Relaxed surfaces of Zr5CN4 (I4/m)

Miller indices refer to the conventional cell with roughly a = 7.3 Å, c = 4.6 Å. A slab's termination, or an adsorbate's site, needn't be the most stable one. Unless it was free, the lattice is the bulk crystal's, which may come from another functional.

A (310) slab (5 C, 20 N and 25 Zr atoms), relaxed in r2SCAN:
50
Lattice="4.6106 0 0 2.3053 11.5321 0 0 0 24.2708" pbc="T T F"
N 2.305 2.291 7.521
C 4.611 4.612 7.453
N 2.305 6.952 7.522
N 4.61 9.243 7.495
N 2.305 11.501 7.498
Zr 2.305 0.002 7.619
Zr 4.61 2.333 7.627
Zr 2.305 4.615 7.623
Zr 4.61 6.903 7.635
Zr 2.305 9.218 7.654
C 2.305 0.004 9.808
Zr 4.61 0.009 9.844
Zr 2.305 2.286 9.843
N 4.611 2.318 9.814
N 2.305 4.612 9.821
Zr 4.61 4.604 9.822
N 4.611 6.91 9.809
N 2.305 9.219 9.82
Zr 4.611 9.246 9.833
Zr 2.305 6.916 9.863
N 0.001 0.001 12.138
N 2.305 2.306 12.132
Zr 2.305 4.634 12.142
N 4.61 4.611 12.126
C 2.305 6.919 12.135
Zr 4.611 6.919 12.135
Zr 2.305 9.204 12.129
N 4.611 9.228 12.144
Zr 4.61 11.524 12.117
Zr 4.611 2.314 12.153
Zr 4.611 0.02 14.428
Zr 2.305 2.297 14.427
Zr 4.61 4.592 14.438
Zr 2.305 6.923 14.408
N 2.305 9.227 14.45
Zr 4.611 9.235 14.449
C 4.611 2.302 14.463
N 2.305 4.619 14.451
N 4.611 6.929 14.462
N 4.611 11.521 14.457
Zr 2.305 4.62 16.617
Zr 4.611 6.936 16.636
Zr 2.305 9.223 16.648
Zr 4.611 11.505 16.644
N 4.611 0.015 16.75
Zr 4.611 2.304 16.652
N 2.305 6.886 16.748
N 2.306 2.338 16.773
N 4.611 4.596 16.776
C 4.611 9.227 16.818

A (001) slab (5 C, 20 N and 25 Zr atoms), relaxed in r2SCAN:
50
Lattice="7.2936 0 0 0 7.2936 0 0 0 24.2211" pbc="T T F"
C 3.647 3.647 7.438
N 5.112 0.734 7.488
N 0.734 2.182 7.488
N 6.559 5.112 7.488
N 2.182 6.559 7.488
Zr 0 0 7.586
Zr 2.928 1.467 7.613
Zr 5.826 2.928 7.613
Zr 1.467 4.366 7.613
Zr 4.366 5.826 7.613
C 0 0 9.778
Zr 5.12 0.722 9.817
N 2.916 1.459 9.795
Zr 0.722 2.173 9.817
N 5.834 2.916 9.795
Zr 3.647 3.647 9.818
N 1.459 4.377 9.795
Zr 6.572 5.12 9.817
N 4.377 5.834 9.795
Zr 2.173 6.572 9.817
Zr 0 0 12.111
N 5.105 0.733 12.111
Zr 2.929 1.475 12.111
N 0.733 2.188 12.111
Zr 5.819 2.929 12.111
C 3.647 3.647 12.111
Zr 1.475 4.364 12.111
N 6.561 5.105 12.111
Zr 4.364 5.819 12.111
N 2.188 6.561 12.111
C 0 0 14.443
Zr 5.12 0.722 14.404
N 2.916 1.459 14.427
Zr 0.722 2.173 14.404
N 5.834 2.916 14.427
Zr 3.647 3.647 14.403
N 1.459 4.377 14.427
Zr 6.572 5.12 14.404
N 4.377 5.834 14.427
Zr 2.173 6.572 14.404
Zr 0 0 16.635
Zr 2.928 1.467 16.608
Zr 5.826 2.928 16.608
Zr 1.467 4.366 16.608
Zr 4.366 5.826 16.608
N 5.112 0.734 16.733
N 0.734 2.182 16.733
N 6.559 5.112 16.733
N 2.182 6.559 16.733
C 3.647 3.647 16.783
